Relaxed structures from a DFT study of interstitial H in a stack of monoclinic HfO2(010) between W(110) electrodes with 5.6 more O per nm²

They can include metastable forms and reference structures, such as a clean host or a free molecule. Learned potentials proposed many of the starting structures, and made any amorphous part.

A periodic cell (HHf56O124W75), relaxed in r2SCAN:
256
Lattice="10.59 0 0 -1.6816 10.0883 0 -0.566 0.2273 30.3975" pbc="T T T"
W 2.517 0.897 0.046
W 5.687 6.887 0.004
W 10.467 0.081 0.122
W 2.669 3.519 0.067
W 0.266 5.507 0.09
W 3.066 8.835 0.075
W 6.399 0.472 2.142
W 4.452 7.878 2.148
W 9.104 1.144 2.219
W 3.961 2.487 2.229
W 6.657 3.158 2.168
W 9.358 3.824 2.212
W 1.456 4.496 2.247
W 4.19 5.18 2.193
W 6.891 5.849 2.173
W -1.004 6.53 2.207
W 7.159 8.54 2.186
W 1.994 9.874 2.202
W 1.217 1.822 2.261
W 1.697 7.18 2.251
W -0.72 9.213 2.252
W 5.166 1.478 4.394
W 7.868 2.144 4.435
W 2.704 3.492 4.437
W 5.426 4.162 4.416
W 2.966 6.182 4.415
W 5.672 6.849 4.421
W 3.224 8.881 4.416
W 5.926 9.539 4.428
W 10.316 0.128 4.464
W 2.429 0.801 4.452
W -0.026 2.826 4.457
W 8.136 4.842 4.45
W 0.239 5.504 4.493
W 8.383 7.524 4.45
W 0.496 8.197 4.456
W 3.913 2.47 6.619
W 4.184 5.147 6.636
W 2.031 9.881 6.625
W 6.383 0.447 6.676
W 9.102 1.142 6.705
W 1.208 1.81 6.66
W 6.644 3.164 6.652
W 9.349 3.829 6.74
W 1.455 4.488 6.672
W 6.911 5.838 6.659
W 1.753 7.194 6.675
W 4.437 7.846 6.664
W 7.15 8.536 6.689
W -0.747 9.189 6.715
W -1 6.502 6.763
W 2.418 0.764 8.822
W 5.137 1.537 8.819
W 5.329 4.173 8.773
W 2.92 6.058 8.848
W 5.597 6.892 8.784
W 0.622 8.246 8.752
W 5.857 9.595 8.83
W 10.325 0.149 8.882
W 7.766 2.127 8.9
W 2.671 3.373 8.896
W 0.376 5.497 8.947
W -0.003 2.843 8.962
W 8.045 4.805 8.983
W 8.216 7.495 9.018
W 3.18 8.822 8.969
O -0.462 7.158 10.124
O 4.899 8.323 10.2
O -0.752 4.489 10.316
O 4.712 5.706 10.432
O 8.186 8.944 10.528
O 7.816 0.742 10.615
O 7.811 3.379 10.627
O -0.264 1.52 10.658
O 1.834 5.873 10.688
O 7.694 6.221 10.721
O 5.079 0.916 10.771
O 2.078 8.501 10.776
O 2.402 0.643 10.859
O 3.078 3.33 10.925
Hf 6.539 2.078 11.585
Hf 1.446 2.22 11.616
Hf 5.968 7.15 11.65
Hf 0.73 7.258 11.793
Hf 9.34 0.115 12.012
Hf 8.436 4.816 12.044
Hf 3.189 4.983 12.036
Hf 2.235 10.11 12.143
O 6.667 3.887 12.711
O 6.04 8.922 12.655
O 1.442 3.954 12.752
O 0.655 8.909 12.916
O -0.695 6.249 12.984
O 4.627 6.334 13.011
O 0.13 1.304 13.158
O 5.39 1.293 13.233
O 8.021 1.354 13.174
O 7.237 6.288 13.224
O 2.733 1.365 13.288
O 1.973 6.358 13.251
O 3.332 8.898 13.464
O 8.546 8.946 13.504
O 9.371 3.837 13.559
O 4.044 3.916 13.603
Hf 0.498 4.918 14.222
Hf 5.805 4.927 14.222
Hf 5.012 9.969 14.159
Hf -0.361 10.024 14.265
Hf 8.507 7.235 14.625
Hf 9.346 2.14 14.685
Hf 4.067 2.179 14.709
Hf 3.246 7.26 14.651
O 0.516 3.196 15.345
O 5.819 3.21 15.337
O -0.364 8.255 15.341
O 5.005 8.25 15.292
O 7.936 0.751 15.686
O -0.885 5.814 15.746
O 1.772 5.807 15.723
O 4.419 5.841 15.737
O 7.065 5.8 15.724
O -0.019 0.762 15.81
O 2.633 0.783 15.757
O 5.298 0.752 15.814
O 2.309 8.257 16.137
O 8.441 3.194 16.181
O 7.608 8.236 16.15
O 3.201 3.212 16.264
Hf 6.703 2.135 16.825
Hf 0.537 7.207 16.818
Hf 5.867 7.182 16.814
Hf 1.409 2.163 16.864
Hf 8.423 4.948 17.239
Hf 3.094 5.02 17.171
Hf 2.312 9.986 17.252
Hf 7.606 9.973 17.259
O 1.391 3.922 17.912
O 6.627 3.891 17.913
O 0.56 8.937 17.911
O 5.859 8.92 17.905
O 0.128 1.278 18.31
O 5.415 1.29 18.329
O -0.739 6.327 18.273
O 4.576 6.262 18.27
O 2.777 1.275 18.405
O 8.065 1.267 18.369
O 7.22 6.327 18.386
O 1.921 6.36 18.358
O 9.303 3.89 18.755
O 3.22 8.94 18.756
O 8.496 8.933 18.766
O 3.896 3.93 18.904
Hf 0.456 4.934 19.412
Hf -0.344 9.966 19.426
Hf 4.987 9.96 19.421
Hf 5.845 4.947 19.463
H 3.34 4.188 19.667
Hf 3.206 7.208 19.849
Hf 4.079 1.983 19.913
Hf 9.341 2.149 19.867
Hf 8.505 7.202 19.869
O 0.483 3.188 20.494
O 5.773 3.164 20.509
O -0.334 8.229 20.504
O 4.978 8.215 20.49
O 1.787 5.783 20.835
O 2.646 0.707 20.894
O 7.93 0.743 20.895
O 4.429 5.784 20.939
O 7.08 5.808 20.889
O 5.296 0.702 21.005
O -0.016 0.755 20.995
O -0.866 5.799 20.956
O 3.114 3.191 21.253
O 8.419 3.193 21.329
O 2.313 8.228 21.345
O 7.618 8.241 21.374
Hf 1.4 2.116 22.022
Hf 6.713 2.129 22.043
Hf 0.577 7.163 22.011
Hf 5.875 7.209 22.04
Hf 3.153 4.924 22.432
Hf 8.454 4.929 22.465
Hf 2.328 9.941 22.503
Hf 7.606 9.974 22.497
O 1.424 3.86 23.058
O 6.718 3.868 23.105
O 0.573 8.893 23.141
O 5.857 8.93 23.135
O 0.123 1.231 23.541
O 2.774 1.277 23.477
O 5.426 1.252 23.518
O -0.713 6.325 23.466
O 1.954 6.319 23.475
O 4.594 6.325 23.468
O 7.241 6.326 23.549
O 8.06 1.266 23.57
O 4.083 3.872 23.843
O 9.349 3.844 23.875
O 3.239 8.897 23.95
O 8.476 8.905 24.003
Hf 0.503 4.912 24.551
Hf 5.818 4.945 24.579
Hf -0.358 9.902 24.615
Hf 4.94 9.947 24.68
Hf 3.979 2.173 25.019
Hf 9.276 2.142 25.098
Hf 3.262 7.146 25.051
Hf 8.52 7.169 25.132
O 0.396 3.199 25.637
O 5.634 3.293 25.739
O 4.953 8.22 25.791
O -0.382 8.253 25.834
O 2.56 0.756 25.943
O 1.856 5.758 25.924
O 7.145 5.757 26.041
O 7.834 0.757 26.107
O -0.797 5.763 26.062
O 4.5 5.784 26.129
O 5.189 0.873 26.273
O 2.946 3.211 26.353
O 8.199 3.251 26.369
O 2.276 8.299 26.396
O -0.186 0.839 26.479
O 7.512 8.246 26.581
Hf 0.774 7 27.154
Hf 5.963 6.978 27.225
Hf 1.214 2.331 27.306
Hf 6.562 2.34 27.266
Hf 2.039 9.994 27.453
Hf 3.493 4.7 27.707
Hf 8.84 4.766 27.715
Hf 7.359 9.942 27.69
O -0.527 3.157 28.281
O 2.308 1.035 28.437
O 2.432 6.343 28.394
O 4.802 3.035 28.532
O 1.907 3.79 28.496
O -0.24 5.924 28.485
O 7.49 1.051 28.635
O 7.652 6.337 28.641
O 1.009 8.56 28.6
O 7.292 3.709 28.706
O 5.061 5.773 28.691
O 5.757 8.462 28.669
O -1.807 9.006 29.02
O 3.386 10.243 29.027
W -0.529 2.98 30.278
W -0.096 8.468 30.339
W 5.443 9.801 30.279
W 4.609 1.77 30.357
W 7.442 2.348 30.387
W 4.835 4.388 30.359
W 7.588 5.036 30.38
W 2.389 6.418 30.394
W 7.868 7.664 30.37

A periodic cell (Hf56O124W75), relaxed in HSE06:
255
Lattice="10.59 0 0 -1.6816 10.0883 0 -0.566 0.2273 30.3975" pbc="T T T"
W 2.525 0.917 0.05
W 5.686 6.894 0.013
W 10.472 0.089 0.141
W 2.674 3.522 0.078
W 0.272 5.529 0.102
W 3.058 8.849 0.081
W 6.404 0.486 2.146
W 4.459 7.886 2.149
W 9.11 1.156 2.221
W 3.969 2.499 2.24
W 6.665 3.17 2.172
W 9.364 3.838 2.22
W 4.195 5.191 2.2
W 6.898 5.862 2.177
W -0.997 6.543 2.21
W 7.166 8.552 2.188
W 2.001 9.88 2.206
W 1.224 1.832 2.272
W 1.46 4.506 2.25
W 1.704 7.19 2.257
W -0.714 9.228 2.259
W 5.174 1.489 4.395
W 7.876 2.156 4.44
W 2.714 3.503 4.44
W 5.438 4.175 4.42
W 8.147 4.855 4.45
W 2.975 6.193 4.416
W 5.683 6.862 4.423
W 8.391 7.535 4.45
W 3.232 8.895 4.42
W 5.934 9.55 4.432
W 10.325 0.138 4.467
W 2.436 0.814 4.457
W -0.018 2.838 4.456
W 0.251 5.517 4.498
W 0.506 8.205 4.459
W 3.927 2.484 6.618
W 6.657 3.178 6.642
W 4.195 5.16 6.637
W 2.046 9.888 6.633
W 6.391 0.456 6.681
W 9.12 1.149 6.704
W 1.222 1.817 6.651
W 9.363 3.836 6.736
W 1.464 4.497 6.669
W 6.922 5.849 6.66
W 1.769 7.212 6.693
W 4.438 7.859 6.673
W 7.165 8.55 6.686
W -0.735 9.196 6.717
W -0.99 6.511 6.759
W 2.43 0.783 8.802
W 5.164 1.567 8.802
W 5.333 4.193 8.778
W 2.93 6.081 8.84
W 5.595 6.911 8.758
W 0.656 8.251 8.769
W 5.885 9.591 8.802
W 10.355 0.153 8.883
W 7.769 2.137 8.888
W 2.679 3.389 8.887
W 0.005 2.854 8.951
W 8.066 4.8 8.991
W 0.4 5.498 8.956
W 8.247 7.493 9.008
W 3.185 8.932 9.066
O -0.46 7.142 10.091
O 4.954 8.311 10.184
O -0.762 4.471 10.279
O 4.713 5.725 10.36
O 8.204 8.95 10.496
O 5.16 0.624 10.647
O 7.854 0.749 10.569
O -0.241 1.506 10.631
O 7.797 3.365 10.605
O 1.811 5.869 10.666
O 7.705 6.204 10.692
O 2.445 0.676 10.834
O 2.005 8.466 10.752
O 3.051 3.339 10.907
Hf 6.515 2.033 11.523
Hf 1.448 2.209 11.621
Hf 5.971 7.13 11.659
Hf 0.696 7.225 11.805
Hf 9.338 0.097 12.007
Hf 3.161 4.969 12.044
Hf 8.413 4.784 12.051
Hf 2.215 10.069 12.13
O 6.044 8.894 12.637
O 6.661 3.845 12.693
O 1.442 3.943 12.755
O 0.64 8.892 12.897
O -0.71 6.216 12.979
O 4.626 6.304 12.977
O 0.121 1.277 13.138
O 5.358 1.268 13.136
O 8.005 1.313 13.148
O 1.966 6.346 13.235
O 7.232 6.253 13.201
O 2.719 1.333 13.272
O 9.372 3.807 13.529
O 3.317 8.869 13.455
O 8.544 8.92 13.483
O 4.049 3.897 13.567
Hf 0.491 4.902 14.249
Hf 5.793 4.901 14.22
Hf 4.98 9.952 14.154
Hf -0.378 9.998 14.272
Hf 8.497 7.218 14.637
Hf 9.328 2.123 14.678
Hf 4.045 2.164 14.696
Hf 3.229 7.229 14.682
O 0.475 3.181 15.342
O 5.789 3.197 15.333
O -0.38 8.235 15.341
O 4.986 8.237 15.278
O 7.916 0.747 15.672
O 2.618 0.762 15.742
O -0.887 5.804 15.734
O 1.767 5.806 15.713
O 4.422 5.821 15.744
O 7.065 5.801 15.701
O 5.281 0.744 15.76
O -0.036 0.751 15.796
O 8.427 3.187 16.149
O 7.592 8.238 16.134
O 2.298 8.255 16.13
O 3.132 3.204 16.173
Hf 6.703 2.13 16.82
Hf 0.555 7.188 16.825
Hf 5.867 7.182 16.817
Hf 1.403 2.149 16.853
Hf 8.431 4.928 17.248
Hf 3.141 4.942 17.26
Hf 2.308 9.985 17.26
Hf 7.596 9.961 17.27
O 1.414 3.889 17.924
O 6.705 3.876 17.913
O 0.578 8.925 17.921
O 5.861 8.922 17.907
O 0.122 1.261 18.308
O 5.418 1.269 18.289
O -0.727 6.308 18.275
O 4.576 6.312 18.276
O 2.77 1.274 18.375
O 8.064 1.262 18.367
O 1.927 6.329 18.358
O 7.221 6.316 18.364
O 4.058 3.886 18.747
O 9.346 3.875 18.739
O 3.224 8.929 18.744
O 8.506 8.92 18.753
Hf 0.487 4.922 19.418
Hf 5.791 4.922 19.418
Hf -0.338 9.967 19.427
Hf 4.955 9.974 19.424
Hf 3.209 7.199 19.848
Hf 9.343 2.15 19.867
Hf 4.049 2.151 19.856
Hf 8.501 7.191 19.862
O 0.479 3.187 20.508
O 5.778 3.195 20.524
O -0.354 8.234 20.511
O 4.952 8.244 20.513
O 2.625 0.746 20.88
O 7.919 0.755 20.901
O 1.777 5.812 20.855
O 7.071 5.82 20.882
O -0.027 0.762 21.001
O 5.275 0.765 20.977
O -0.866 5.803 20.956
O 4.431 5.816 20.955
O 3.111 3.192 21.306
O 8.412 3.198 21.328
O 2.296 8.249 21.331
O 7.605 8.248 21.364
Hf 1.405 2.125 22.024
Hf 6.703 2.14 22.031
Hf 0.576 7.178 22.006
Hf 5.873 7.207 22.02
Hf 3.149 4.93 22.414
Hf 8.442 4.935 22.452
Hf 2.328 9.974 22.457
Hf 7.602 9.974 22.492
O 1.423 3.871 23.073
O 6.72 3.873 23.119
O 0.584 8.909 23.136
O 5.871 8.929 23.149
O 2.778 1.274 23.493
O 5.429 1.263 23.525
O -0.717 6.333 23.475
O 1.953 6.327 23.48
O 4.596 6.337 23.483
O 0.126 1.232 23.559
O 8.063 1.265 23.579
O 7.242 6.327 23.556
O 4.085 3.894 23.862
O 9.351 3.859 23.881
O 3.242 8.922 23.941
O 8.493 8.912 24.006
Hf 0.502 4.927 24.547
Hf 5.814 4.96 24.577
Hf -0.338 9.906 24.601
Hf 4.944 9.95 24.661
Hf 3.982 2.192 25.017
Hf 3.258 7.169 25.039
Hf 9.281 2.166 25.09
Hf 8.52 7.182 25.129
O 0.393 3.22 25.656
O 5.627 3.32 25.768
O 4.94 8.243 25.808
O -0.387 8.268 25.85
O 1.845 5.795 25.927
O 2.553 0.774 25.963
O 7.824 0.784 26.122
O -0.801 5.785 26.081
O 7.133 5.793 26.052
O 4.491 5.811 26.151
O 5.182 0.909 26.302
O 2.951 3.222 26.373
O 8.208 3.27 26.388
O 2.268 8.321 26.412
O -0.198 0.876 26.515
O 7.496 8.272 26.6
Hf 0.774 7.02 27.156
Hf 5.951 6.999 27.23
Hf 1.224 2.343 27.309
Hf 6.579 2.352 27.258
Hf 2.048 10.015 27.461
Hf 3.504 4.704 27.721
Hf 8.851 4.786 27.731
Hf 7.365 9.969 27.687
O -0.514 3.183 28.309
O 2.431 6.342 28.418
O 2.315 1.045 28.455
O 1.923 3.791 28.515
O -0.24 5.952 28.499
O 4.816 3.054 28.588
O 1.041 8.577 28.647
O 7.491 1.063 28.654
O 7.308 3.713 28.729
O 5.06 5.784 28.716
O 7.65 6.345 28.674
O 5.745 8.451 28.722
O -1.804 9.025 29.046
O 3.41 10.248 29.062
W -0.521 2.993 30.277
W -0.101 8.476 30.345
W 5.423 9.824 30.278
W 4.611 1.766 30.374
W 7.465 2.361 30.386
W 4.845 4.393 30.372
W 7.597 5.045 30.39
W 2.387 6.418 30.393
W 7.877 7.681 30.381

A periodic cell (HHf56O124W75), relaxed in HSE06:
256
Lattice="10.59 0 0 -1.6816 10.0883 0 -0.566 0.2273 30.3975" pbc="T T T"
W 2.523 0.911 0.05
W 2.952 6.191 0.003
W 2.674 3.523 0.079
W 0.243 5.532 0.104
W 5.668 6.864 0.051
W 3.065 8.845 0.087
W 10.481 0.113 0.157
W 6.399 0.487 2.152
W 9.106 1.158 2.221
W 3.963 2.498 2.239
W 6.659 3.171 2.164
W 9.354 3.837 2.215
W 1.451 4.508 2.248
W 4.183 5.187 2.211
W 6.897 5.865 2.166
W -1.007 6.547 2.214
W 4.445 7.885 2.164
W 7.152 8.555 2.188
W 1.992 9.878 2.204
W 1.221 1.832 2.276
W 1.691 7.189 2.252
W -0.726 9.221 2.25
W 5.165 1.489 4.396
W 7.869 2.156 4.441
W 2.705 3.504 4.442
W 5.432 4.175 4.417
W 2.964 6.192 4.418
W 5.675 6.861 4.429
W 8.382 7.534 4.446
W 3.222 8.895 4.423
W 5.927 9.55 4.435
W 10.317 0.139 4.468
W 2.428 0.813 4.454
W -0.027 2.839 4.453
W 8.138 4.852 4.451
W 0.238 5.519 4.488
W 0.499 8.208 4.459
W 1.214 1.819 6.647
W 3.922 2.482 6.617
W 6.651 3.177 6.642
W 4.187 5.16 6.639
W 2.04 9.888 6.633
W 6.384 0.455 6.684
W 9.111 1.149 6.707
W 9.354 3.839 6.734
W 1.455 4.498 6.67
W 6.914 5.847 6.658
W 1.758 7.21 6.691
W 4.431 7.857 6.677
W 7.161 8.552 6.688
W -0.741 9.197 6.712
W -0.999 6.513 6.755
W 2.421 0.784 8.804
W 5.16 1.565 8.803
W 5.322 4.194 8.775
W 2.925 6.08 8.843
W 5.596 6.907 8.756
W 0.652 8.254 8.772
W 5.876 9.592 8.807
W 10.358 0.158 8.881
W 7.745 2.144 8.898
W -0.007 2.858 8.947
W 2.664 3.386 8.889
W 8.063 4.795 8.996
W 0.391 5.501 8.958
W 8.247 7.484 8.998
W 3.182 8.924 9.062
O -0.471 7.145 10.087
O 4.957 8.302 10.182
O -0.776 4.47 10.269
O 4.702 5.716 10.334
O 8.172 8.959 10.46
O 5.155 0.628 10.65
O 7.839 0.751 10.552
O -0.251 1.501 10.614
O 7.784 3.362 10.613
O 1.801 5.869 10.65
O 7.677 6.207 10.681
O 1.991 8.469 10.734
O 2.443 0.684 10.818
O 3.038 3.34 10.896
Hf 6.511 2.026 11.564
Hf 1.431 2.201 11.633
Hf 5.942 7.12 11.691
Hf 0.684 7.219 11.813
Hf 7.632 10.171 12.009
Hf 8.385 4.789 12.065
Hf 3.136 4.956 12.062
Hf 2.206 10.066 12.138
O 6.019 8.887 12.633
O 6.626 3.848 12.696
O 1.412 3.95 12.727
O 0.614 8.9 12.869
O -0.729 6.209 12.959
O 4.601 6.292 12.976
O 0.096 1.264 13.113
O 5.335 1.266 13.141
O 7.975 1.305 13.128
O 7.206 6.249 13.2
O 1.951 6.344 13.223
O 2.7 1.338 13.255
O 9.338 3.804 13.52
O 3.294 8.856 13.452
O 8.514 8.911 13.456
O 4.017 3.895 13.58
Hf 4.939 9.941 14.181
Hf 0.477 4.902 14.26
Hf 5.762 4.897 14.26
Hf -0.399 9.997 14.266
Hf 8.473 7.217 14.642
Hf 9.307 2.119 14.67
Hf 4.014 2.167 14.724
Hf 3.201 7.205 14.716
O 0.477 3.137 15.258
O -0.417 8.243 15.305
O 4.961 8.23 15.29
O 5.774 3.192 15.35
O 7.895 0.744 15.667
O 2.604 0.757 15.716
O -0.899 5.801 15.714
O 1.747 5.823 15.69
O 7.054 5.79 15.704
O -0.058 0.739 15.782
O 5.264 0.743 15.761
O 4.406 5.821 15.779
O 8.447 3.176 16.148
O 7.565 8.228 16.126
O 2.264 8.287 16.096
O 3.095 3.201 16.177
Hf 1.38 2.138 16.822
Hf 6.706 2.127 16.838
Hf 0.529 7.198 16.816
Hf 5.846 7.153 16.827
Hf 8.471 4.914 17.274
Hf 7.589 9.946 17.275
Hf 2.301 9.971 17.271
Hf 3.068 4.892 17.406
O 1.246 3.933 17.743
O 6.806 3.848 17.945
O 5.858 8.9 17.91
O 0.533 8.973 17.878
O 5.449 1.216 18.293
O 0.12 1.258 18.298
O -0.741 6.318 18.274
O 4.56 6.278 18.321
O 1.844 6.529 18.285
O 8.078 1.247 18.369
O 2.769 1.294 18.372
O 7.214 6.304 18.359
O 4.291 3.705 18.56
O 9.38 3.888 18.766
O 3.214 8.911 18.752
O 8.503 8.919 18.755
H 2.607 4.792 19.315
Hf 0.609 4.935 19.415
Hf 5.817 4.894 19.399
Hf 4.961 9.941 19.428
Hf -0.334 9.982 19.418
Hf 4.093 2.14 19.844
Hf 9.369 2.168 19.849
Hf 3.186 7.142 19.832
Hf 8.523 7.175 19.847
O 0.544 3.179 20.479
O 5.807 3.193 20.546
O 4.941 8.218 20.519
O -0.353 8.255 20.512
O 2.646 0.742 20.882
O 7.937 0.745 20.903
O 7.094 5.811 20.881
O -0.008 0.774 21.001
O 5.299 0.763 20.985
O -0.846 5.816 20.964
O 4.449 5.783 20.962
O 1.749 5.892 20.954
O 3.149 3.201 21.293
O 8.449 3.19 21.341
O 2.308 8.268 21.34
O 7.611 8.243 21.358
Hf 1.439 2.13 22.005
Hf 6.732 2.134 22.025
Hf 0.565 7.22 22.012
Hf 5.883 7.199 21.999
Hf 3.158 4.94 22.409
Hf 8.465 4.944 22.43
Hf 2.35 9.972 22.451
Hf 7.62 9.972 22.469
O 1.444 3.874 23.072
O 6.752 3.867 23.125
O 0.608 8.933 23.163
O 5.893 8.917 23.158
O 2.804 1.289 23.5
O 5.461 1.263 23.54
O -0.706 6.349 23.494
O 1.965 6.334 23.527
O 4.611 6.348 23.49
O 0.148 1.242 23.555
O 8.09 1.259 23.576
O 7.261 6.325 23.554
O 4.11 3.901 23.861
O 9.381 3.875 23.877
O 3.271 8.925 23.958
O 8.516 8.92 24.002
Hf 0.533 4.943 24.537
Hf 5.836 4.96 24.555
Hf -0.325 9.928 24.603
Hf 4.975 9.941 24.649
Hf 4.016 2.197 25.003
Hf 3.275 7.169 25.043
Hf 9.31 2.186 25.052
Hf 8.546 7.185 25.107
O 0.418 3.235 25.652
O 5.658 3.328 25.77
O -0.377 8.281 25.86
O 4.951 8.263 25.872
O 2.572 0.794 25.976
O 1.873 5.787 25.964
O 7.148 5.808 26.046
O 7.852 0.798 26.113
O -0.779 5.791 26.086
O 4.517 5.817 26.149
O 5.201 0.919 26.322
O 2.984 3.236 26.367
O 8.236 3.27 26.382
O 2.273 8.327 26.42
O -0.154 0.883 26.487
O 7.503 8.289 26.596
Hf 6.605 2.346 27.242
Hf 0.778 7.029 27.152
Hf 5.983 6.985 27.217
Hf 1.277 2.352 27.276
Hf 2.066 10.02 27.459
Hf 7.417 10 27.639
Hf 3.503 4.733 27.707
Hf 8.89 4.766 27.721
O -0.484 3.166 28.309
O 2.429 6.353 28.433
O 2.331 1.049 28.464
O 1.943 3.789 28.512
O -0.227 5.964 28.508
O 7.519 1.031 28.644
O 4.821 3.057 28.603
O 7.692 6.318 28.641
O 7.327 3.701 28.729
O 5.069 5.791 28.709
O 1.047 8.585 28.66
O 5.994 8.36 28.903
O -1.805 9.058 29.02
O 3.444 10.227 29.067
W -0.506 2.997 30.273
W 7.815 7.694 30.277
W -0.124 8.479 30.331
W 5.401 9.84 30.303
W 4.61 1.761 30.364
W 7.475 2.349 30.379
W 4.838 4.386 30.365
W 7.605 5.052 30.374
